Relaxed structures: Fm-3m Ag(100) on Fm-3m AgCl(100)

9 cells of Ag(100) on 5 of AgCl(100), with [01-1] along [01-3]; the film is strained by +0.4% and +0.4% in the plane and −0.7% along its normal. The learned potential PET-MAD placed the film on the substrate, for up to three pairs of terminations. DFT then relaxed up to 6 Å on each side of the interface, with the rest of the substrate held and the rest of the film rigid, and the same atoms of each slab alone.

The interface (Ag94Cl40), relaxed in r2SCAN+rVV10:
134
Lattice="3.8906 7.7811 0 -7.7811 3.8906 0 0 0 46.08" pbc="T T F"
Cl 0.009 0.025 7.003
Cl -3.882 3.916 7.003
Cl 0.009 3.916 7.003
Cl -3.882 7.806 7.003
Cl 0.009 7.806 7.003
Ag -1.936 1.965 7.213
Ag -5.827 5.856 7.213
Ag -1.936 5.856 7.213
Ag 1.954 5.856 7.213
Ag -1.936 9.746 7.213
Ag -7.759 3.911 9.782
Ag -3.868 3.911 9.782
Ag 0.022 3.911 9.782
Ag -3.868 7.801 9.782
Ag 0.022 7.801 9.782
Cl -1.923 1.969 9.911
Cl -5.814 5.86 9.911
Cl -1.923 5.86 9.911
Cl 1.968 5.86 9.911
Cl -1.923 9.75 9.911
Cl 0 0 12.631
Ag -1.945 1.945 12.631
Cl -3.891 3.891 12.631
Cl 0 3.891 12.631
Ag -5.836 5.836 12.631
Ag -1.945 5.836 12.631
Ag 1.945 5.836 12.631
Cl -3.891 7.781 12.631
Cl 0 7.781 12.631
Ag -1.945 9.726 12.631
Ag 0 0 15.382
Cl -1.945 1.945 15.382
Ag -3.891 3.891 15.382
Ag 0 3.891 15.382
Cl -5.836 5.836 15.382
Cl -1.945 5.836 15.382
Cl 1.945 5.836 15.382
Ag -3.891 7.781 15.382
Ag 0 7.781 15.382
Cl -1.945 9.726 15.382
Cl 0 0 18.133
Ag -1.945 1.945 18.133
Cl -3.891 3.891 18.133
Cl 0 3.891 18.133
Ag -5.836 5.836 18.133
Ag -1.945 5.836 18.133
Ag 1.945 5.836 18.133
Cl -3.891 7.781 18.133
Cl 0 7.781 18.133
Ag -1.945 9.726 18.133
Ag 0 0 20.884
Cl -1.945 1.945 20.884
Ag -3.891 3.891 20.884
Ag 0 3.891 20.884
Cl -5.836 5.836 20.884
Cl -1.945 5.836 20.884
Cl 1.945 5.836 20.884
Ag -3.891 7.781 20.884
Ag 0 7.781 20.884
Cl -1.945 9.726 20.884
Cl 0.045 3.879 23.609
Ag -5.78 5.757 23.574
Ag -1.912 5.832 23.556
Ag 2.004 5.819 23.564
Cl 0.046 7.783 23.599
Ag -1.909 9.789 23.585
Ag -1.897 1.94 23.669
Cl -3.793 3.882 23.68
Cl -3.844 7.775 23.696
Cl 3.877 7.772 23.68
Cl -5.915 5.844 26.216
Cl -1.781 5.927 26.232
Cl -1.763 9.695 26.233
Cl 1.911 5.748 26.252
Cl -1.898 1.95 26.418
Ag -0.054 3.838 26.391
Ag 0.176 7.826 26.36
Ag -3.835 7.779 26.533
Ag -3.886 4.339 27.042
Ag -3.744 11.276 27.033
Ag -1.817 5.118 28.94
Ag 2.005 6.6 28.944
Ag -0.526 1.409 29.006
Ag -3.183 2.533 29.005
Ag 0.816 3.941 29.043
Ag -4.409 6.48 28.992
Ag -0.626 7.775 29.042
Ag -3.195 9.112 28.978
Ag -5.753 3.907 29.058
Ag -1.189 3.268 30.998
Ag -3.776 4.528 30.966
Ag -6.372 5.877 31.021
Ag 0.094 5.858 30.98
Ag -2.52 7.134 30.988
Ag -5.073 8.466 30.99
Ag 1.375 8.452 30.999
Ag -1.229 9.723 31.016
Ag -3.824 11.071 30.965
Ag -0.555 1.319 33.024
Ag -3.151 2.614 33.024
Ag -5.744 3.91 33.005
Ag 0.751 3.925 33.037
Ag -1.853 5.202 33.004
Ag -4.436 6.495 33.022
Ag 2.039 6.513 33.005
Ag -0.565 7.79 33.037
Ag -3.159 9.106 33.023
Ag -1.204 3.262 35.073
Ag -3.798 4.559 35.073
Ag -6.392 5.856 35.073
Ag 0.092 5.856 35.073
Ag -2.501 7.153 35.073
Ag -5.095 8.45 35.073
Ag 1.389 8.45 35.073
Ag -1.204 9.747 35.073
Ag -3.798 11.044 35.073
Ag -0.559 1.315 37.108
Ag -3.153 2.612 37.108
Ag -5.747 3.909 37.108
Ag 0.737 3.909 37.108
Ag -1.856 5.206 37.108
Ag -4.45 6.503 37.108
Ag 2.034 6.503 37.108
Ag -0.559 7.8 37.108
Ag -3.153 9.097 37.108
Ag -1.208 3.263 39.102
Ag -3.802 4.559 39.102
Ag -6.396 5.856 39.102
Ag 0.088 5.856 39.102
Ag -2.505 7.153 39.102
Ag -5.099 8.45 39.102
Ag 1.385 8.45 39.102
Ag -1.208 9.747 39.102
Ag -3.802 11.044 39.102

The strained slab of Fm-3m Ag(100) alone (Ag54), relaxed in r2SCAN+rVV10:
54
Lattice="3.8906 7.7811 0 -7.7811 3.8906 0 0 0 24" pbc="T T F"
Ag -0.557 1.315 6.963
Ag -3.151 2.612 6.963
Ag -5.744 3.909 6.963
Ag 0.74 3.909 6.963
Ag -1.854 5.205 6.963
Ag -4.447 6.502 6.963
Ag 2.037 6.502 6.963
Ag -0.557 7.799 6.963
Ag -3.151 9.096 6.963
Ag -1.205 3.26 8.939
Ag -3.799 4.557 8.939
Ag -6.392 5.854 8.939
Ag 0.092 5.854 8.939
Ag -2.502 7.15 8.939
Ag -5.096 8.447 8.939
Ag 1.389 8.447 8.939
Ag -1.205 9.744 8.939
Ag -3.799 11.041 8.939
Ag -0.556 1.314 10.964
Ag -3.15 2.611 10.964
Ag -5.743 3.908 10.964
Ag 0.741 3.908 10.964
Ag -1.853 5.205 10.964
Ag -4.446 6.502 10.964
Ag 2.038 6.502 10.964
Ag -0.556 7.798 10.964
Ag -3.15 9.095 10.964
Ag -1.203 3.259 13.013
Ag -3.797 4.556 13.013
Ag -6.391 5.853 13.013
Ag 0.093 5.853 13.013
Ag -2.5 7.149 13.013
Ag -5.094 8.446 13.013
Ag 1.39 8.446 13.013
Ag -1.204 9.743 13.013
Ag -3.797 11.04 13.013
Ag -0.558 1.312 15.047
Ag -3.152 2.609 15.047
Ag -5.746 3.906 15.047
Ag 0.738 3.906 15.047
Ag -1.855 5.202 15.047
Ag -4.449 6.499 15.047
Ag 2.035 6.499 15.047
Ag -0.558 7.796 15.047
Ag -3.152 9.093 15.047
Ag -1.207 3.259 17.041
Ag -3.801 4.556 17.041
Ag -6.395 5.853 17.041
Ag 0.089 5.853 17.041
Ag -2.504 7.15 17.041
Ag -5.098 8.446 17.041
Ag 1.386 8.446 17.041
Ag -1.207 9.743 17.041
Ag -3.801 11.04 17.041
